Relaxed surfaces of LuTa7O19 (P-6c2)

Miller indices refer to the conventional cell with roughly a = 6.2 Å, c = 20.0 Å. A slab's termination, or an adsorbate's site, needn't be the most stable one. Unless it was free, the lattice is the bulk crystal's, which may come from another functional.

A (10-10) slab (4 Lu, 76 O and 28 Ta atoms), relaxed in r2SCAN with the first 38 atoms held:
108
Lattice="6.2017 0 0 0 19.8809 0 0 0 24.8865" pbc="T T F"
O 3.866 3.045 10.346
O 3.866 6.896 10.346
O 2.336 12.985 10.346
O 2.336 16.836 10.346
O 5.639 1.102 11.448
O 5.639 8.839 11.448
O 0.563 11.042 11.448
O 0.563 18.779 11.448
O 1.574 3.045 11.666
Ta 5.336 3.093 11.67
Ta 5.336 6.848 11.67
O 1.574 6.896 11.666
Ta 0.866 13.033 11.67
O 4.628 12.985 11.666
Ta 0.866 16.788 11.67
O 4.628 16.836 11.666
O 5.583 4.97 11.896
O 0.618 14.911 11.896
O 3.863 3.045 12.991
O 3.863 6.896 12.991
O 2.339 12.985 12.991
O 2.339 16.836 12.991
Lu 0 0 13.458
O 0 2.612 13.458
O 0 7.328 13.458
Lu 0 9.94 13.458
O 0 12.553 13.458
O 0 17.269 13.458
Ta 1.982 3.093 13.602
Ta 1.982 6.848 13.602
Ta 4.22 13.033 13.602
Ta 4.22 16.788 13.602
O 1.662 4.97 13.703
O 4.54 14.911 13.703
O 2.022 1.102 13.975
O 2.022 8.839 13.975
O 4.18 11.042 13.975
O 4.18 18.779 13.975
O 5.829 2.857 6.752
O 5.829 7.083 6.752
O 0.373 12.798 6.752
O 0.373 17.024 6.752
O 2.953 2.455 8.058
O 2.953 7.486 8.058
O 3.249 12.395 8.058
O 3.249 17.426 8.058
Ta 4.896 3.081 8.185
O 4.585 4.97 8.188
Ta 4.896 6.86 8.185
Ta 1.306 13.021 8.185
O 1.617 14.911 8.188
Ta 1.306 16.8 8.185
Lu 3.101 0 8.555
Lu 3.101 9.94 8.555
O 5.095 1.023 8.669
O 5.095 8.917 8.669
O 1.106 10.963 8.669
O 1.106 18.858 8.669
O 2.04 4.97 9.355
O 4.162 14.911 9.355
Ta 2.043 3.083 9.692
O 0.032 3.22 9.714
O 0.032 6.721 9.714
Ta 2.043 6.857 9.692
Ta 4.159 13.024 9.692
O 6.17 13.16 9.714
O 6.17 16.661 9.714
Ta 4.159 16.798 9.692
O 1.703 1.08 9.828
O 1.703 8.86 9.828
O 4.499 11.021 9.828
O 4.499 18.801 9.828
Ta 0 0 9.861
Ta 0 9.94 9.861
O 5.279 4.97 14.825
O 0.923 14.911 14.825
O 4.735 1.145 15.044
O 4.735 8.795 15.044
O 1.467 11.085 15.044
O 1.467 18.736 15.044
Ta 5.227 3.1 15.188
O 3.172 3.525 15.187
O 3.172 6.415 15.187
Ta 5.227 6.84 15.188
Ta 0.975 13.041 15.188
O 3.03 13.465 15.187
O 3.03 16.356 15.187
Ta 0.975 16.781 15.188
Ta 3.101 0 15.337
Ta 3.101 9.94 15.337
O 0.821 3.1 15.864
O 0.821 6.841 15.864
O 5.381 13.04 15.864
O 5.381 16.781 15.864
O 2.538 1.252 16.768
O 2.538 8.689 16.768
O 3.664 11.192 16.768
O 3.664 18.629 16.768
Ta 2.62 3.169 16.912
Ta 2.62 6.771 16.912
Ta 3.581 13.11 16.912
Ta 3.581 16.712 16.912
O 4.501 3.129 17.095
O 4.501 6.811 17.095
O 1.701 13.069 17.095
O 1.701 16.752 17.095
O 2.263 4.97 17.663
O 3.938 14.911 17.663

A (0001) slab (4 Lu, 76 O and 28 Ta atoms), relaxed in r2SCAN:
108
Lattice="6.2017 0 0 0 10.7416 0 0 0 35.1209" pbc="T T F"
O 1.287 5.296 7.385
O 0.568 1.524 7.463
O 0.683 9.256 7.573
O 3.291 8.931 8.792
Ta 0.744 1.793 9.141
Ta 1.137 5.334 9.084
O 5.983 3.693 9.162
Ta 1.212 9.175 9.2
O 4.596 1.658 9.319
O 2.266 3.083 9.321
O 5.594 6.233 9.315
O 2.334 0.291 9.365
O 3.306 5.305 9.352
O 1.839 7.222 9.478
Ta 4.01 7.227 9.649
Ta 4.109 3.544 9.669
Ta 4.235 10.457 9.652
O 5.376 8.679 9.773
O 0.037 0.051 9.972
O 0.53 2.074 11.455
O 4.355 3.783 11.494
O 1.178 4.86 11.471
O 3.75 7.266 11.507
O 1.562 9.23 11.491
O 4.074 10.343 11.499
Lu 0.085 0.059 12.375
Ta 0.167 3.618 12.485
Ta 2.967 8.965 12.698
Lu 3.044 5.342 12.767
O 5.146 4.829 13.624
O 4.777 9.299 13.64
O 5.683 1.945 13.693
O 1.66 3.783 13.698
O 2.462 7.375 13.657
O 1.988 10.276 13.716
O 3.087 5.367 15.132
O 0.026 10.712 15.343
O 3.853 0.505 15.621
Ta 5.335 1.775 15.582
O 3.884 3.166 15.614
Ta 5.092 5.168 15.6
O 0.789 5.759 15.628
O 4.651 7.122 15.579
O 0.748 8.394 15.638
Ta 5.106 9.054 15.592
O 1.604 1.805 15.68
Ta 2.25 7.145 15.75
Ta 1.979 3.743 15.756
O 3.106 8.957 15.803
Ta 1.992 10.637 15.761
O 0 3.546 15.868
O 4.799 5.114 17.508
O 5.141 9.379 17.516
O 5.577 1.569 17.553
O 2.04 4.009 17.605
O 2.476 6.94 17.568
O 1.698 10.484 17.612
O 0.006 3.586 19.318
O 3.101 8.917 19.253
Ta 5.351 1.774 19.371
Ta 5.093 5.266 19.36
O 4.704 7.176 19.441
Ta 5.08 9.114 19.365
O 3.89 0.388 19.493
O 1.55 1.751 19.542
O 3.848 3.023 19.482
Ta 2.005 3.683 19.528
O 0.752 5.876 19.499
Ta 2.234 7.146 19.539
O 0.783 8.536 19.506
Ta 1.991 10.538 19.521
O 3.127 5.341 19.778
O 6.187 10.737 19.989
O 5.089 4.905 21.405
O 2.583 7.316 21.428
O 4.761 9.153 21.423
O 5.563 2.004 21.463
O 1.676 3.928 21.481
O 2.046 10.2 21.497
Ta 6.068 3.594 22.423
Lu 6.145 10.713 22.354
Ta 3.268 8.988 22.636
Lu 3.186 5.429 22.746
O 0.649 1.895 23.614
O 4.663 3.859 23.63
O 0.973 4.973 23.622
O 1.254 9.154 23.627
O 3.631 7.445 23.666
O 4.279 10.231 23.65
O 3.138 5.421 25.149
O 2.275 3.308 25.348
Ta 0.909 1.856 25.472
Ta 1.134 5.086 25.469
Ta 1.008 8.915 25.452
O 4.94 1.851 25.643
O 2.493 0.862 25.805
O 5.434 5.662 25.756
O 1.496 7.029 25.802
O 5.367 8.454 25.8
O 0.205 10.676 25.769
Ta 4.313 3.804 25.921
Ta 3.844 7.164 25.98
O 2.882 9.064 25.959
Ta 4.238 10.705 26.037
O 0.19 3.56 26.329
O 3.784 3.885 27.547
O 3.669 6.895 27.658
O 4.388 10.667 27.736

A (10-12) slab (6 Lu, 114 O and 42 Ta atoms), relaxed in r2SCAN with the first 74 atoms held:
162
Lattice="6.2017 0 0 0 22.5972 0 0 0 29.9826" pbc="T T F"
O 2.538 6.179 11.862
O 0.563 17.477 11.862
O 4.763 1.703 12.007
O 4.54 13.002 12.007
O 0.762 3.736 12.296
Ta 1.116 10.685 12.345
O 2.339 15.034 12.296
Ta 1.985 21.984 12.345
O 3.101 10.788 12.567
O 0 22.087 12.567
Ta 5.082 3.403 12.811
Ta 4.22 14.702 12.811
O 2.057 1.194 12.95
O 3.101 3.894 12.912
O 3.664 8.117 12.909
O 5.437 10.35 12.863
O 1.044 12.493 12.95
O 0 15.193 12.912
O 5.639 19.416 12.909
O 3.866 21.649 12.863
O 1.527 9.723 14.024
O 1.574 21.022 14.024
Ta 1.985 2.69 14.13
O 5.123 4.977 14.085
Ta 3.967 9.764 14.051
Ta 1.116 13.989 14.13
O 4.18 16.276 14.085
Ta 5.336 21.062 14.051
O 0 2.448 14.165
Lu 3.101 6.193 14.154
O 3.101 13.746 14.165
Lu 0 17.491 14.154
O 3.866 2.44 14.694
O 5.437 13.739 14.694
O 1.642 4.514 14.943
O 1.459 15.813 14.943
O 5.583 0.009 15.142
O 1.079 6.916 15.133
O 3.719 11.308 15.142
O 2.022 18.214 15.133
O 5.44 9.093 15.19
O 3.863 20.392 15.19
O 3.101 8.491 15.396
O 0 19.789 15.396
Ta 0 5.342 15.729
Ta 3.101 16.64 15.729
Ta 5.336 1.769 15.836
Ta 1.119 8.845 15.751
Ta 3.967 13.067 15.836
Ta 1.982 20.144 15.751
O 1.574 1.813 15.855
O 1.527 13.111 15.855
O 4.56 6.452 15.991
O 4.743 17.751 15.991
O 5.639 3.626 16.587
O 3.664 14.924 16.587
O 1.439 10.449 16.732
O 1.662 21.747 16.732
O 3.863 1.183 17.021
O 5.44 12.481 17.021
Ta 4.217 8.132 17.07
Ta 5.086 19.431 17.07
O 0 8.235 17.292
O 3.101 19.534 17.292
Ta 1.982 0.85 17.536
Ta 1.119 12.149 17.536
O 0 1.341 17.637
O 0.563 5.564 17.634
O 2.336 7.797 17.589
O 3.101 12.64 17.637
O 2.538 16.863 17.634
O 0.765 19.096 17.589
O 4.144 9.94 17.675
O 5.158 21.238 17.675
O 3.305 1.564 7.458
O 5.998 12.862 7.458
O 0.508 1.253 7.743
O 2.593 12.551 7.743
Ta 5.006 2.092 7.973
O 5.215 3.958 8.015
Ta 4.297 13.39 7.973
O 4.088 15.257 8.015
O 0.672 10.414 8.34
O 2.429 21.712 8.34
Ta 1.997 0.803 8.931
Ta 1.104 12.101 8.931
O 3.105 5.063 9.358
O 1.941 7.69 9.414
O 6.198 16.361 9.358
O 1.159 18.989 9.414
Ta 5.007 5.186 9.542
Ta 4.295 16.485 9.542
O 4.789 1.425 9.603
O 4.514 12.723 9.603
Lu 0.132 8.883 9.734
Lu 2.969 20.182 9.734
O 4.86 7.075 9.897
O 4.443 18.373 9.897
O 0.634 4.965 10.048
O 2.467 16.264 10.048
O 2.243 2.541 10.058
O 0.857 13.84 10.058
O 0.671 0.243 10.313
O 2.429 11.541 10.313
O 4.212 9.436 10.479
O 5.091 20.735 10.479
O 0.004 11.123 10.646
O 3.097 22.422 10.646
Ta 2.205 4.237 10.912
Ta 3.041 7.791 10.868
Ta 0.896 15.535 10.912
Ta 0.06 19.089 10.868
Ta 5.064 0.055 11.08
O 4.568 4.25 11.104
Ta 4.239 11.354 11.08
O 4.734 15.548 11.104
O 1.478 8.984 11.431
O 1.623 20.283 11.431
O 2.066 2.6 18.621
O 1.034 13.899 18.621
Ta 5.023 0.212 18.764
Ta 0.832 7.174 18.815
O 4.686 7.294 18.829
Ta 4.279 11.51 18.764
Ta 2.269 18.473 18.815
O 4.617 18.592 18.829
Lu 0.05 3.706 19.048
O 0.038 11.28 19.038
Lu 3.051 15.004 19.048
O 3.063 22.578 19.038
O 0.682 0.007 19.568
O 4.732 2.027 19.607
O 2.419 11.306 19.568
O 4.57 13.326 19.607
O 2.39 6.431 19.762
O 0.711 17.729 19.762
O 0.847 8.8 20.01
O 2.253 20.099 20.01
O 6.066 5.79 20.061
O 4.45 9.998 20.149
O 3.236 17.088 20.061
O 4.853 21.296 20.149
Ta 4.167 6.23 20.346
Ta 5.135 17.529 20.346
Ta 2.848 2.701 20.354
Ta 0.253 14 20.354
O 3.964 4.325 20.574
O 5.339 15.624 20.574
O 1.274 3.499 20.822
Ta 1.069 10.574 20.775
O 1.827 14.798 20.822
Ta 2.032 21.872 20.775
O 2.625 1.083 21.331
O 0.475 12.382 21.331
O 4.216 7.489 21.783
Ta 4.265 9.405 21.801
O 5.086 18.787 21.783
Ta 5.037 20.704 21.801
O 2.545 10.195 22.04
O 0.556 21.494 22.04
O 5.906 10.029 22.349
O 3.396 21.328 22.349

A (10-11) slab (4 Lu, 76 O and 28 Ta atoms), relaxed in r2SCAN with the first 37 atoms held:
108
Lattice="6.2017 0 0 3.1008 20.5936 0 0 0 25.5922" pbc="T T F"
O 7.661 17.74 10.984
O 6.964 5.378 11.178
O 5.437 15.664 11.217
O 4.763 3.333 11.363
Ta 3.967 11.648 11.503
O 7.729 11.602 11.486
Ta 3.101 18.726 11.558
O 4.743 19.867 11.558
O 3.101 5.674 11.741
Ta 5.082 5.172 11.755
Ta 1.985 1.156 12.224
O 3.719 13.401 12.211
O 6.202 1.308 12.416
O 2.057 3.054 12.397
Lu 3.101 8.196 12.422
Ta 3.967 15.273 12.482
O 7.729 15.32 12.491
O 5.123 6.997 12.635
O 3.866 0.949 12.805
O 5.44 11.257 12.766
O 3.664 17.253 12.787
O 3.101 10.717 13.104
Ta 1.985 4.781 13.203
O 7.28 9.124 13.209
O 6.202 4.553 13.293
Ta 7.321 11.144 13.368
O 8.739 19.38 13.362
O 1.642 6.743 13.576
O 3.866 4.667 13.809
O 5.44 14.975 13.77
O 7.641 12.93 13.956
O 1.574 0.605 14.079
Ta 5.336 0.651 14.095
Ta 6.202 7.729 14.151
O 4.56 8.87 14.151
Ta 7.321 14.769 14.348
O 3.101 15.27 14.334
O 1.821 2.375 7.103
O 3.428 16.814 7.804
O 3.927 10.803 7.852
O 6.527 12.301 7.915
O 4.549 8.234 8.026
O 3.452 5.56 8.105
O 6.811 5.775 8.388
Ta 5.007 6.453 8.39
Ta 4.716 12.412 8.402
O 4.396 14.245 8.354
O 5.578 20.445 8.368
Ta 2.349 1.725 8.618
O 4.374 2.026 8.825
O 1.598 10.244 9.027
O 6.312 16.518 9
Ta 3.17 9.247 9.055
Ta 4.353 16.168 9.098
O 2.305 3.723 9.577
Ta 7.44 12.146 9.639
Ta 2.03 5.459 9.661
O 2.445 7.667 9.789
O 3.189 12.342 9.775
O 0.687 1.666 9.889
O 7.282 14.003 9.879
Lu 6.146 19.36 9.994
O 4.904 6.403 10.177
O 5.483 11.907 10.17
O 4.228 17.923 10.179
Ta 5.11 1.599 10.477
Ta 7.249 15.846 10.548
O 3.084 1.024 10.625
O 3.063 15.578 10.554
O 8.295 20.132 10.61
O 3.826 9.72 10.774
O 5.626 2.373 14.914
Lu 3.321 17.804 14.866
O 6.306 10.914 15.05
O 1.49 4.362 15.068
Ta 4.24 10.605 15.11
O 4.043 12.555 15.112
Ta 5.327 4.251 15.166
O 7.328 16.669 15.196
O 5.634 6.29 15.37
O 3.818 0.413 15.501
O 6.915 8.401 15.816
O 6.104 13.966 15.757
O 5.183 18.638 15.79
O 2.513 10.386 15.88
Ta 4.025 14.258 15.89
O 3.056 20.212 15.871
Ta 1.878 0.318 16.01
O 4.525 16.237 16.209
O 3.766 3.906 16.282
O 2.202 14.23 16.494
Ta 6.235 17.172 16.614
O 1.657 2.019 16.746
Ta 1.957 3.996 16.822
O 4.973 10.133 16.828
Ta 6.941 10.158 16.916
O 6.197 4.438 17.006
Lu 6.685 6.828 17.287
O 7.646 18.308 17.306
Ta 7.694 20.242 17.274
Ta 6.631 13.828 17.525
O 2.155 5.663 17.694
O 4.736 13.798 17.694
O 5.828 20.381 17.674
O 7.056 11.988 17.793
O 6.629 15.761 17.91
O 7.051 8.86 18.212
O 5.442 0.448 18.553
